Relaxed crystal structures

Sc3Zr2Pt3 (P63/mcm), relaxed in r2SCAN:
{"group": "P6_3/mcm", "cell": {"a": 8.134, "c": 5.507}, "sites": [["Zr", "4d", "1/3", "2/3", 0], ["Sc", "6g", 0.2397, 0, 0.25], ["Pt", "6g", 0.6007, 0, 0.25]]}

Sc2Zr3Pt3 (P63/mcm), relaxed in r2SCAN:
{"group": "P6_3/mcm", "cell": {"a": 8.114, "c": 5.483}, "sites": [["Sc", "4d", "1/3", "2/3", 0], ["Zr", "6g", 0.2489, 0, 0.25], ["Pt", "6g", 0.6033, 0, 0.25]]}

Zr3Ti2Pt3 (P63/mcm), relaxed in r2SCAN:
{"group": "P6_3/mcm", "cell": {"a": 8.119, "c": 5.153}, "sites": [["Ti", "4d", "1/3", "2/3", 0], ["Zr", "6g", 0.2513, 0, 0.25], ["Pt", "6g", 0.5953, 0, 0.25]]}
